Relaxed crystal structures

PbSn3O5 (P21), relaxed in r2SCAN:
{"group": "P2_1", "cell": {"a": 5.509, "b": 9.865, "c": 5.533, "beta": 90.97}, "sites": [["Sn", "2a", 0.0092, 0, -0.0014], ["Sn", "2a", 0.0518, 0.7551, 0.5151], ["Sn", "2a", 0.4702, 0.2481, 0.0409], ["Pb", "2a", 0.4974, 0.0313, 0.5111], ["O", "2a", 0.2605, 0.6196, 0.7795], ["O", "2a", 0.1935, 0.6069, 0.2835], ["O", "2a", 0.2912, 0.1032, 0.8081], ["O", "2a", 0.2269, 0.1226, 0.2668], ["O", "2a", 0.4434, 0.8241, 0.5324]]}

Sn3SiO5 (Cc), no spin, relaxed in r2SCAN:
{"group": "Cc", "cell": {"a": 7.704, "b": 7.662, "c": 9.976, "beta": 90.21}, "sites": [["Sn", "4a", 0, 0.0089, 0], ["Sn", "4a", 0.1862, 0.3189, 0.243], ["Sn", "4a", 0.2504, 0.2267, 0.7504], ["Si", "4a", 0.4393, 0.0663, 0.0274], ["O", "4a", 0.1199, 0.4876, 0.0843], ["O", "4a", 0.268, 0.0438, 0.5836], ["O", "4a", 0.4149, 0.2678, 0.0829], ["O", "4a", 0.4351, 0.071, 0.8633], ["O", "4a", 0.4781, 0.3448, 0.6742]]}

Sn3SiO5 (Cc), relaxed in r2SCAN:
{"group": "Cc", "cell": {"a": 7.701, "b": 7.66, "c": 9.975, "beta": 90.24}, "sites": [["Sn", "4a", 0, 0.009, 0], ["Sn", "4a", 0.1866, 0.319, 0.2432], ["Sn", "4a", 0.2505, 0.2268, 0.7504], ["Si", "4a", 0.4392, 0.0663, 0.0274], ["O", "4a", 0.12, 0.488, 0.0846], ["O", "4a", 0.268, 0.0441, 0.5834], ["O", "4a", 0.4145, 0.2679, 0.0828], ["O", "4a", 0.4353, 0.071, 0.8634], ["O", "4a", 0.4784, 0.3449, 0.6743]]}
